Relaxed structures: R-3m PtCoO2(01-12) on Pmn21 Cu2MgSiS4(110)

7 cells of PtCoO2(01-12) on 2 of Cu2MgSiS4(110), with [01-1-1] along [001]; the film is strained by +0.0% and −0.1% in the plane and +0.2% along its normal. The learned potential PET-MAD placed the film on the substrate, for up to three pairs of terminations. DFT then relaxed up to 6 Å on each side of the interface, with the rest of the substrate held and the rest of the film rigid, and the same atoms of each slab alone.

The interface (35 Co, 32 Cu, 16 Mg, 70 O, 35 Pt, 64 S and 16 Si atoms), relaxed in r2SCAN+rVV10:
268
Lattice="6.1539 0 0 0 19.7105 0 0 0 43.2" pbc="T T F"
S 3.647 2.237 6.521
S 3.647 12.093 6.521
S 0.833 4.789 7.043
S 0.833 14.645 7.043
Mg 5.863 2.689 7.29
Mg 5.863 12.544 7.29
Cu 2.945 4.131 7.466
Cu 2.945 13.986 7.466
S 3.761 8.83 7.648
S 3.761 18.685 7.648
Si 3.096 0.908 8.102
Si 3.096 10.763 8.102
S 0.938 0.838 8.176
S 0.938 10.693 8.176
Cu 5.838 8.843 8.321
Cu 5.838 18.698 8.321
S 4.085 5.454 8.849
S 4.085 15.309 8.849
Si 0.078 5.375 8.937
Si 0.078 15.23 8.937
S 0.879 7.3 9.354
Cu 3.183 7.523 9.394
S 0.879 17.155 9.354
Cu 3.183 17.378 9.394
S 3.843 1.63 10.022
Cu 6.133 1.809 10.038
S 3.843 11.485 10.022
Cu 6.133 11.664 10.038
Mg 3.134 3.938 10.53
S 0.669 3.972 10.468
S 0.669 13.827 10.468
Mg 3.134 13.793 10.53
Mg 0.043 8.143 11.486
S 3.764 8.082 11.518
S 3.764 17.937 11.518
Mg 0.043 17.998 11.486
Cu 3.069 0.379 11.825
Cu 3.069 10.235 11.825
S 0.801 0.579 11.86
S 0.801 10.434 11.86
Cu 6.146 4.706 12.532
Cu 6.146 14.561 12.532
S 3.878 4.773 12.723
S 3.878 14.628 12.723
S 0.987 6.677 13.139
Si 3.124 6.746 13.058
S 0.987 16.532 13.139
Si 3.124 16.601 13.058
S 4.064 1.295 13.673
S 4.064 11.15 13.673
Si 0.047 1.226 13.754
Si 0.047 11.081 13.754
S 0.801 3.199 14.089
S 0.801 13.054 14.089
Cu 3.069 3.266 14.28
Cu 3.069 13.121 14.28
S 3.878 7.393 14.952
Cu 6.146 7.592 14.988
S 3.878 17.248 14.952
Cu 6.146 17.448 14.988
S 0.685 9.76 15.308
S 0.685 19.615 15.308
Mg 3.137 9.698 15.38
Mg 3.137 19.553 15.38
Mg 0.06 3.992 16.296
Mg 0.06 13.847 16.296
S 3.762 3.93 16.368
S 3.762 13.785 16.368
Cu 3.069 6.097 16.689
S 0.801 6.297 16.724
Cu 3.069 15.953 16.689
S 0.801 16.153 16.724
Cu 6.146 0.568 17.396
Cu 6.146 10.424 17.396
S 3.878 0.635 17.587
S 3.878 10.491 17.587
Si 3.124 2.608 17.922
Si 3.124 12.464 17.922
S 0.987 2.539 18.003
S 0.987 12.395 18.003
S 4.064 7.013 18.537
S 4.064 16.868 18.537
Si 0.047 6.944 18.618
Si 0.047 16.799 18.618
S 0.801 8.917 18.953
S 0.801 18.772 18.953
Cu 3.069 8.984 19.144
Cu 3.069 18.84 19.144
S 3.878 3.255 19.816
S 3.878 13.11 19.816
Cu 6.146 3.455 19.851
Cu 6.146 13.31 19.851
Mg 3.076 5.511 20.1
S 0.673 5.615 20.152
S 0.674 15.505 20.22
Mg 3.143 15.415 20.293
S 3.849 9.671 21.221
Mg 0.151 9.759 21.189
S 3.796 19.437 21.239
Mg 0.11 19.515 21.215
Cu 3.03 1.898 21.518
S 0.757 2.163 21.556
Cu 3.028 11.832 21.575
S 0.759 12.095 21.595
S 3.983 6.226 22.211
Cu 0.119 6.389 22.22
Cu 0.037 16.084 22.385
S 3.89 16.069 22.58
Si 3.349 8.167 22.673
Si 3.261 18.076 22.837
S 1.232 8.318 22.863
S 1.121 18.082 22.951
S 3.927 2.991 23.31
Si 6.061 3.062 23.325
Cu 2.776 4.868 23.52
S 3.909 12.698 23.495
Si 6.061 12.74 23.484
S 0.624 4.962 23.889
S 0.617 14.639 24.071
Cu 2.943 14.645 24.194
Mg 2.768 1.216 24.515
S 4.372 8.568 24.492
S 4.283 18.988 24.488
Mg 2.741 10.645 24.667
Cu 0.321 7.697 24.827
S 0.362 11.111 24.761
Cu 0.383 19.026 24.818
S 0.459 1.803 24.938
O 2.731 6.251 26.251
O 2.798 11.856 26.345
O 2.775 14.697 26.253
O 2.696 17.442 26.324
O 2.732 0.66 26.427
O 2.774 3.449 26.372
O 2.673 9.196 26.402
Co 3.803 7.715 26.742
Co 3.822 4.888 26.846
Pt 0.838 6.276 26.84
Co 3.883 13.302 26.821
Pt 0.849 14.71 26.844
Co 3.819 16.101 26.846
Co 3.817 18.877 26.776
Co 3.872 2.071 26.934
Pt 0.869 3.485 26.923
Pt 0.867 11.908 26.939
Pt 0.821 17.471 26.875
Pt 0.825 0.553 27.027
Pt 0.809 9.066 26.986
Co 3.895 10.486 26.97
O 5.013 6.3 27.299
O 5.048 14.706 27.333
O 5.006 17.494 27.327
O 5.014 0.582 27.387
O 5.049 3.483 27.368
O 5.012 9.054 27.398
O 5.069 11.91 27.399
O 3.381 7.65 28.634
O 3.4 13.295 28.646
O 3.391 2.03 28.726
O 3.394 4.856 28.659
O 3.386 10.486 28.748
O 3.393 16.09 28.664
O 3.386 18.901 28.655
Co 4.528 0.601 29.194
Pt 1.47 2.035 29.245
Co 4.545 3.449 29.193
Pt 1.466 4.846 29.185
Co 4.541 6.264 29.154
Pt 1.472 7.641 29.221
Co 4.529 9.052 29.203
Co 4.545 11.895 29.207
Pt 1.473 13.291 29.179
Co 4.55 14.698 29.171
Pt 1.47 16.087 29.205
Co 4.539 17.505 29.169
Pt 1.468 18.895 29.225
Pt 1.467 10.482 29.253
O 5.687 2.027 29.725
O 5.694 4.854 29.71
O 5.689 7.653 29.722
O 5.685 10.474 29.732
O 5.699 13.295 29.715
O 5.695 16.099 29.716
O 5.684 18.907 29.721
O 4.037 0.615 31.022
O 4.037 3.435 31.019
O 4.037 6.248 31.002
O 4.036 9.061 31.027
O 4.037 11.884 31.024
O 4.037 14.694 31.007
O 4.037 17.51 31.009
Pt 2.109 0.617 31.54
Co 5.186 2.025 31.541
Pt 2.109 3.433 31.54
Co 5.186 4.84 31.541
Pt 2.109 6.249 31.54
Co 5.186 7.656 31.541
Pt 2.109 9.065 31.54
Co 5.186 10.472 31.541
Pt 2.109 11.88 31.54
Co 5.186 13.288 31.541
Pt 2.109 14.696 31.54
Co 5.186 16.104 31.541
Pt 2.109 17.512 31.54
Co 5.186 18.919 31.541
O 0.175 0.617 32.064
O 0.175 3.432 32.064
O 0.175 6.248 32.064
O 0.175 9.064 32.064
O 0.175 11.88 32.064
O 0.175 14.696 32.064
O 0.175 17.511 32.064
O 4.68 2.024 33.353
O 4.68 4.84 33.353
O 4.68 7.655 33.353
O 4.68 10.471 33.353
O 4.68 13.287 33.353
O 4.68 16.103 33.353
O 4.68 18.919 33.353
Pt 2.745 2.023 33.847
Pt 2.745 4.839 33.847
Pt 2.745 7.655 33.847
Pt 2.745 10.47 33.847
Pt 2.745 13.286 33.847
Pt 2.745 16.102 33.847
Pt 2.745 18.918 33.847
Co 5.818 0.615 33.893
Co 5.818 3.431 33.893
Co 5.818 6.247 33.893
Co 5.818 9.062 33.893
Co 5.818 11.878 33.893
Co 5.818 14.694 33.893
Co 5.818 17.51 33.893
O 0.809 2.023 34.394
O 0.809 4.839 34.394
O 0.809 7.655 34.394
O 0.809 10.471 34.394
O 0.809 13.286 34.394
O 0.809 16.102 34.394
O 0.809 18.918 34.394
O 5.331 0.615 35.739
O 5.331 3.43 35.739
O 5.331 6.246 35.739
O 5.331 9.062 35.739
O 5.331 11.878 35.739
O 5.331 14.693 35.739
O 5.331 17.509 35.739
Pt 3.361 0.617 36.154
Co 0.407 2.021 36.198
Pt 3.361 3.433 36.154
Co 0.407 4.837 36.198
Pt 3.361 6.249 36.154
Co 0.407 7.652 36.198
Pt 3.361 9.065 36.154
Co 0.407 10.468 36.198
Pt 3.361 11.88 36.154
Co 0.407 13.284 36.198
Pt 3.361 14.696 36.154
Co 0.407 16.1 36.198
Pt 3.361 17.512 36.154
Co 0.407 18.916 36.198
O 1.483 0.613 36.71
O 1.483 3.429 36.71
O 1.483 6.245 36.71
O 1.483 9.06 36.71
O 1.483 11.876 36.71
O 1.483 14.692 36.71
O 1.483 17.508 36.71

The strained slab of R-3m PtCoO2(01-12) alone (35 Co, 70 O and 35 Pt atoms), relaxed in r2SCAN+rVV10:
140
Lattice="6.1539 0 0 0 19.7105 0 0 0 24" pbc="T T F"
O 2.713 0.607 6.822
O 2.713 3.422 6.822
O 2.713 6.238 6.823
O 2.713 9.054 6.823
O 2.713 11.87 6.823
O 2.713 14.686 6.822
O 2.713 17.502 6.823
Co 3.784 2.015 7.337
Co 3.784 4.83 7.337
Co 3.784 7.646 7.337
Co 3.784 10.462 7.337
Co 3.784 13.278 7.337
Co 3.784 16.094 7.337
Co 3.784 18.909 7.337
Pt 0.833 0.607 7.387
Pt 0.833 3.422 7.387
Pt 0.833 6.238 7.387
Pt 0.833 9.054 7.387
Pt 0.833 11.87 7.387
Pt 0.833 14.685 7.387
Pt 0.833 17.501 7.387
O 5.011 0.607 7.81
O 5.011 3.422 7.81
O 5.011 6.238 7.81
O 5.011 9.054 7.81
O 5.011 11.87 7.81
O 5.011 14.686 7.81
O 5.011 17.501 7.81
O 3.383 2.015 9.15
O 3.383 4.831 9.15
O 3.383 7.647 9.15
O 3.383 10.462 9.15
O 3.383 13.278 9.15
O 3.383 16.094 9.15
O 3.383 18.91 9.15
Co 4.537 0.607 9.642
Co 4.537 3.423 9.642
Co 4.537 6.239 9.642
Co 4.537 9.055 9.642
Co 4.537 11.87 9.642
Co 4.537 14.686 9.642
Co 4.537 17.502 9.642
Pt 1.461 2.015 9.685
Pt 1.461 4.831 9.685
Pt 1.461 7.647 9.685
Pt 1.461 10.463 9.685
Pt 1.461 13.278 9.685
Pt 1.461 16.094 9.685
Pt 1.461 18.91 9.685
O 5.686 2.015 10.183
O 5.686 4.831 10.183
O 5.686 7.647 10.183
O 5.686 10.463 10.183
O 5.686 13.278 10.183
O 5.686 16.094 10.183
O 5.686 18.91 10.183
O 4.029 0.608 11.479
O 4.029 3.423 11.479
O 4.029 6.239 11.479
O 4.029 9.055 11.479
O 4.029 11.871 11.479
O 4.029 14.686 11.479
O 4.029 17.502 11.479
Pt 2.1 0.608 12.001
Co 5.176 2.015 12.001
Pt 2.1 3.424 12.001
Co 5.176 4.831 12.001
Pt 2.1 6.239 12.001
Co 5.176 7.647 12.001
Pt 2.1 9.055 12.001
Co 5.176 10.463 12.001
Pt 2.1 11.871 12.001
Co 5.176 13.279 12.001
Pt 2.1 14.687 12.001
Co 5.176 16.094 12.001
Pt 2.1 17.503 12.001
Co 5.176 18.91 12.001
O 0.166 0.608 12.524
O 0.166 3.423 12.524
O 0.166 6.239 12.524
O 0.166 9.055 12.524
O 0.166 11.871 12.524
O 0.166 14.686 12.524
O 0.166 17.502 12.524
O 4.671 2.015 13.813
O 4.671 4.83 13.813
O 4.671 7.646 13.813
O 4.671 10.462 13.813
O 4.671 13.278 13.813
O 4.671 16.094 13.813
O 4.671 18.909 13.813
Pt 2.736 2.014 14.308
Pt 2.736 4.83 14.308
Pt 2.736 7.646 14.308
Pt 2.736 10.461 14.308
Pt 2.736 13.277 14.308
Pt 2.736 16.093 14.308
Pt 2.736 18.909 14.308
Co 5.809 0.606 14.353
Co 5.809 3.422 14.353
Co 5.809 6.237 14.353
Co 5.809 9.053 14.353
Co 5.809 11.869 14.353
Co 5.809 14.685 14.353
Co 5.809 17.501 14.353
O 0.8 2.014 14.854
O 0.8 4.83 14.854
O 0.8 7.646 14.854
O 0.8 10.461 14.854
O 0.8 13.277 14.854
O 0.8 16.093 14.854
O 0.8 18.909 14.854
O 5.322 0.605 16.199
O 5.322 3.421 16.199
O 5.322 6.237 16.199
O 5.322 9.053 16.199
O 5.322 11.868 16.199
O 5.322 14.684 16.199
O 5.322 17.5 16.199
Pt 3.352 0.608 16.614
Pt 3.352 3.424 16.614
Pt 3.352 6.239 16.614
Pt 3.352 9.055 16.614
Pt 3.352 11.871 16.614
Pt 3.352 14.687 16.614
Pt 3.352 17.503 16.614
Co 0.398 2.012 16.658
Co 0.398 4.827 16.658
Co 0.398 7.643 16.658
Co 0.398 10.459 16.658
Co 0.398 13.275 16.658
Co 0.398 16.09 16.658
Co 0.398 18.906 16.658
O 1.474 0.604 17.17
O 1.474 3.42 17.17
O 1.474 6.235 17.17
O 1.474 9.051 17.17
O 1.474 11.867 17.17
O 1.474 14.683 17.17
O 1.474 17.498 17.17
